Relaxed structures from a DFT study of a 4-layer stack of MoSe2 in AbA BaB AcA CaC stacking; sites lettered from the bottom, anions in capitals

They can include metastable forms, forms that only their symmetry keeps from distorting, and reference structures, such as a clean host or a free molecule. Many lattices were held, and may come from another functional.

A free-standing sheet (4 Mo and 8 Se atoms), relaxed in r2SCAN+rVV10:
12
Lattice="2.8598 -1.6511 0 2.8598 1.6511 0 0 0 37" pbc="T T F"
Se 0 0 6.976
Mo 1.907 0 8.637
Se 0 0 10.299
Se 1.907 0 13.554
Mo 0 0 15.216
Se 1.907 0 16.877
Se 0 0 20.123
Mo 3.813 0 21.784
Se 0 0 23.446
Se 3.813 0 26.701
Mo 0 0 28.363
Se 3.813 0 30.024

A free-standing sheet (4 Mo and 8 Se atoms), relaxed in rev-vdW-DF2:
12
Lattice="2.8525 -1.6469 0 2.8525 1.6469 0 0 0 38" pbc="T T F"
Se 0 0 7.54
Mo 1.902 0 9.218
Se 0 0 10.899
Se 1.902 0 14.062
Mo 0 0 15.742
Se 1.902 0 17.422
Se 0 0 20.579
Mo 3.803 0 22.258
Se 0 0 23.939
Se 3.803 0 27.101
Mo 0 0 28.782
Se 3.803 0 30.46

A free-standing sheet (4 Mo and 8 Se atoms), relaxed in optB86b-vdW:
12
Lattice="2.8502 -1.6456 0 2.8502 1.6456 0 0 0 38" pbc="T T F"
Se 0 0 7.522
Mo 1.9 0 9.2
Se 0 0 10.882
Se 1.9 0 14.054
Mo 0 0 15.735
Se 1.9 0 17.416
Se 0 0 20.585
Mo 3.8 0 22.264
Se 0 0 23.946
Se 3.8 0 27.118
Mo 0 0 28.8
Se 3.8 0 30.478

A free-standing sheet (4 Mo and 8 Se atoms), relaxed in LDA:
12
Lattice="2.8095 -1.6221 0 2.8095 1.6221 0 0 0 37" pbc="T T F"
Se 0 0 7.272
Mo 1.873 0 8.934
Se 0 0 10.599
Se 1.873 0 13.647
Mo 0 0 15.312
Se 1.873 0 16.976
Se 0 0 20.025
Mo 3.746 0 21.688
Se 0 0 23.354
Se 3.746 0 26.4
Mo 0 0 28.066
Se 3.746 0 29.727
